Relaxed structures: Imm2 Cu2GeTe3(010) on C2/c SrSiO3(100)

3 cells of Cu2GeTe3(010) on 1 of SrSiO3(100), with [10-1] along [010]; the film is strained by +5.0% and −2.4% in the plane and −0.8% along its normal. The learned potential PET-MAD placed the film on the substrate, for up to three pairs of terminations. DFT then relaxed up to 6 Å on each side of the interface, with the rest of the substrate held and the rest of the film rigid, and the same atoms of each slab alone.

The interface (12 Cu, 6 Ge, 72 O, 24 Si, 24 Sr and 18 Te atoms), relaxed in r2SCAN+rVV10:
156
Lattice="7.1194 0 0 0 10.8777 0 0 0 48" pbc="T T F"
Sr 5.67 2.992 6.598
O 0.709 1.945 6.806
O 6.206 7.157 6.766
Si 6.876 6.24 7.834
Si 0.362 0.789 7.867
O 6.585 4.634 7.859
O 0.664 10.13 7.885
O 5.779 0.897 7.957
O 1.413 6.303 8.032
Sr 5.413 8.992 8.237
O 4.064 2.702 8.522
Sr 1.811 3.714 8.489
O 3.287 8.087 8.915
Si 4.756 1.405 9.184
O 0.947 1.409 9.318
Si 2.422 6.818 9.254
O 6.258 6.758 9.319
O 4.009 0.137 9.746
O 3.092 5.458 9.802
Sr 1.895 9.872 10.156
Sr 5.306 4.573 10.309
O 5.733 1.956 10.416
O 1.4 7.297 10.509
Si 0.261 1.991 10.716
Si 6.873 7.415 10.714
O 6.493 8.963 10.713
O 0.652 3.54 10.76
O 0.564 0.951 11.87
O 6.486 6.378 11.864
Sr 1.78 5.245 12.133
Sr 5.34 10.683 12.133
O 4.236 4.111 12.442
O 2.884 9.55 12.442
O 4.216 1.493 13.541
O 2.903 6.932 13.541
Si 3.863 3.049 13.569
Si 3.256 8.488 13.569
O 2.208 3.151 13.766
O 4.912 8.59 13.766
Sr 1.718 0.532 14.002
Sr 5.401 5.971 14.002
O 0.46 4.958 14.452
O 6.659 10.397 14.452
Si 1.192 3.652 14.992
O 4.501 3.652 14.992
O 2.618 9.091 14.992
Si 5.928 9.091 14.992
O 0.46 2.345 15.531
O 6.659 7.784 15.531
Sr 5.401 1.332 15.981
Sr 1.718 6.771 15.981
O 2.208 4.153 16.218
O 4.912 9.591 16.218
O 2.903 0.372 16.443
Si 3.863 4.255 16.414
O 4.216 5.81 16.443
Si 3.256 9.694 16.414
O 4.236 3.193 17.542
O 2.884 8.632 17.542
Sr 1.78 2.059 17.85
Sr 5.34 7.498 17.85
O 6.443 0.925 18.159
O 0.676 6.364 18.159
O 0.657 3.746 19.258
Si 0.303 5.302 19.287
O 6.463 9.185 19.258
Si 6.816 10.741 19.287
O 5.767 5.404 19.483
O 1.352 10.843 19.483
Sr 5.278 2.785 19.72
Sr 1.841 8.224 19.72
O 3.1 1.773 20.169
O 4.02 7.211 20.169
Si 2.368 0.466 20.709
O 6.178 0.466 20.709
O 0.942 5.905 20.709
Si 4.751 5.905 20.709
O 4.02 4.599 21.249
O 3.1 10.037 21.249
Sr 1.841 3.586 21.698
Sr 5.278 9.025 21.698
O 1.352 0.967 21.935
O 5.767 6.406 21.935
Si 6.816 1.069 22.131
Si 0.303 6.508 22.131
O 6.463 2.625 22.16
O 0.657 8.064 22.16
O 6.443 0.007 23.259
O 0.676 5.446 23.259
Sr 5.34 4.312 23.567
Sr 1.78 9.751 23.567
O 4.126 8.596 23.809
O 2.887 3.211 23.883
O 2.891 0.604 24.971
Si 3.274 2.152 25.011
O 4.209 6.006 24.966
Si 3.82 7.556 24.964
O 4.921 2.265 25.212
O 2.169 7.602 25.243
Sr 1.718 5.001 25.422
Sr 5.457 10.581 25.485
O 6.618 4.118 25.907
O 0.467 9.439 25.963
O 4.523 8.167 26.347
O 2.66 2.767 26.436
Si 5.952 2.756 26.448
Si 1.202 8.137 26.491
O 6.826 1.486 26.78
O 0.487 6.854 27.14
Sr 5.364 5.864 27.267
Sr 1.784 0.478 27.384
O 4.942 3.275 27.671
O 2.275 8.609 27.678
Si 3.935 8.866 27.742
O 4.171 10.416 27.688
Si 3.301 3.336 27.876
O 2.936 4.913 27.886
O 4.439 7.844 28.877
O 2.714 2.331 28.951
Sr 2.03 6.628 29.243
Cu 2.279 1.786 30.741
Te 6.868 2.111 30.653
Cu 4.476 8.372 30.845
Te 2.35 9.799 30.933
Te 4.769 5.802 31.033
Cu 6.826 4.452 31.468
Te 5.709 9.409 32.8
Ge 5.901 1.309 32.895
Te 3.345 2.156 32.948
Te 1.169 5.885 32.902
Ge 1.184 8.75 32.958
Ge 3.625 4.864 33.13
Cu 7.087 4.814 34.959
Cu 4.713 8.479 34.974
Cu 2.275 1.168 35.052
Te 7.072 2.223 35.061
Te 2.377 9.486 35.145
Te 4.79 5.895 35.182
Te 3.552 2.245 36.995
Te 1.179 5.871 36.995
Te 5.925 9.497 36.995
Cu 5.867 1.192 37.086
Cu 3.493 4.818 37.086
Cu 1.12 8.444 37.086
Te 7.021 2.212 39.145
Te 4.648 5.838 39.145
Te 2.275 9.463 39.145
Ge 2.42 1.351 39.179
Ge 0.047 4.976 39.179
Ge 4.793 8.602 39.179
Cu 5.521 0.927 40.688
Cu 3.148 4.553 40.688
Cu 0.775 8.179 40.688
Te 3.433 2.161 41.398
Te 1.06 5.787 41.398
Te 5.806 9.413 41.398

The slab of C2/c SrSiO3(100) alone (72 O, 24 Si and 24 Sr atoms), relaxed in r2SCAN+rVV10:
120
Lattice="7.1194 0 0 0 10.8777 0 0 0 35.84" pbc="T T F"
Sr 5.67 2.992 6.667
O 6.206 7.157 6.835
O 0.709 1.945 6.875
Si 0.362 0.789 7.936
O 6.585 4.634 7.928
Si 6.876 6.24 7.903
O 5.779 0.897 8.026
O 0.664 10.13 7.954
O 1.413 6.303 8.101
Sr 5.413 8.992 8.306
O 4.064 2.702 8.591
Sr 1.811 3.714 8.558
O 3.287 8.087 8.984
Si 4.756 1.405 9.253
Si 2.422 6.818 9.323
O 0.947 1.409 9.387
O 6.258 6.758 9.388
O 4.009 0.137 9.815
O 3.092 5.458 9.871
Sr 1.895 9.872 10.225
Sr 5.306 4.573 10.378
O 5.733 1.956 10.485
O 1.4 7.297 10.578
Si 0.261 1.991 10.785
O 0.652 3.54 10.829
Si 6.873 7.415 10.783
O 6.493 8.963 10.782
O 0.564 0.951 11.939
O 6.486 6.378 11.933
Sr 1.78 5.245 12.202
Sr 5.34 10.683 12.202
O 4.236 4.111 12.51
O 2.884 9.55 12.51
O 4.216 1.493 13.61
Si 3.863 3.049 13.638
O 2.903 6.932 13.61
Si 3.256 8.488 13.638
O 2.208 3.151 13.835
O 4.912 8.59 13.835
Sr 1.718 0.532 14.071
Sr 5.401 5.971 14.071
O 0.46 4.958 14.521
O 6.659 10.397 14.521
Si 1.192 3.652 15.061
O 4.501 3.652 15.061
O 2.618 9.091 15.061
Si 5.928 9.091 15.061
O 0.46 2.345 15.6
O 6.659 7.784 15.6
Sr 5.401 1.332 16.05
Sr 1.718 6.771 16.05
O 2.208 4.153 16.287
O 4.912 9.591 16.287
O 2.903 0.372 16.512
Si 3.863 4.255 16.483
O 4.216 5.81 16.512
Si 3.256 9.694 16.483
O 4.236 3.193 17.611
O 2.884 8.632 17.611
Sr 1.78 2.059 17.919
Sr 5.34 7.498 17.919
O 6.443 0.925 18.227
O 0.676 6.364 18.227
O 0.657 3.746 19.327
O 6.463 9.185 19.327
Si 0.303 5.302 19.355
Si 6.816 10.741 19.355
O 5.767 5.404 19.552
O 1.352 10.843 19.552
Sr 5.278 2.785 19.788
Sr 1.841 8.224 19.788
O 3.1 1.773 20.238
O 4.02 7.211 20.238
Si 2.368 0.466 20.778
O 6.178 0.466 20.778
O 0.942 5.905 20.778
Si 4.751 5.905 20.778
O 4.02 4.599 21.318
O 3.1 10.037 21.318
Sr 1.841 3.586 21.767
Sr 5.278 9.025 21.767
O 1.352 0.967 22.004
O 5.767 6.406 22.004
Si 6.816 1.069 22.2
O 6.463 2.625 22.229
Si 0.303 6.508 22.2
O 0.657 8.064 22.229
O 6.443 0.007 23.328
O 0.676 5.446 23.328
Sr 5.34 4.312 23.636
Sr 1.78 9.751 23.636
O 2.928 3.182 23.91
O 4.123 8.608 23.9
O 4.212 6.014 25.012
O 2.931 0.59 25.058
Si 3.313 2.139 25.056
Si 3.817 7.565 25.052
O 4.959 2.254 25.268
O 2.172 7.595 25.351
Sr 1.746 4.982 25.457
Sr 5.455 10.561 25.598
O 6.648 4.104 25.968
O 0.445 9.42 26.012
Si 5.984 2.739 26.515
O 2.698 2.794 26.452
O 4.504 8.147 26.451
Si 1.194 8.153 26.579
O 6.856 1.469 26.849
O 0.504 6.855 27.244
Sr 5.366 5.848 27.271
Sr 1.864 0.557 27.516
O 4.969 3.254 27.734
O 2.224 8.664 27.795
Si 3.312 3.32 27.93
O 3.023 4.927 27.897
Si 3.922 8.774 27.898
O 4.24 10.311 27.886
O 2.644 2.405 29.004
O 4.255 7.62 28.968
Sr 2.103 6.568 29.166

The strained slab of Imm2 Cu2GeTe3(010) alone (12 Cu, 6 Ge and 18 Te atoms), relaxed in r2SCAN+rVV10:
36
Lattice="7.1194 0 0 0 10.8777 0 0 0 24" pbc="T T F"
Te 6.993 2.19 6.686
Te 4.62 5.816 6.686
Te 2.247 9.442 6.686
Cu 1.947 0.959 7.351
Cu 6.694 4.585 7.351
Cu 4.321 8.21 7.351
Ge 5.945 1.36 8.885
Te 3.426 2.225 8.912
Ge 3.572 4.986 8.885
Te 1.053 5.851 8.912
Ge 1.199 8.612 8.885
Te 5.8 9.477 8.912
Cu 2.292 1.2 10.976
Cu 7.038 4.826 10.976
Cu 4.665 8.452 10.976
Te 7.095 2.251 11.061
Te 4.722 5.877 11.061
Te 2.349 9.503 11.061
Cu 5.844 1.21 13.046
Te 3.529 2.263 12.955
Cu 3.471 4.836 13.046
Te 1.156 5.889 12.955
Cu 1.098 8.462 13.046
Te 5.902 9.515 12.955
Ge 2.397 1.369 15.139
Te 6.998 2.23 15.105
Ge 0.024 4.995 15.139
Te 4.625 5.856 15.105
Ge 4.77 8.621 15.139
Te 2.252 9.482 15.105
Cu 5.498 0.946 16.648
Cu 3.125 4.572 16.648
Cu 0.752 8.197 16.648
Te 3.41 2.179 17.358
Te 1.037 5.805 17.358
Te 5.784 9.431 17.358
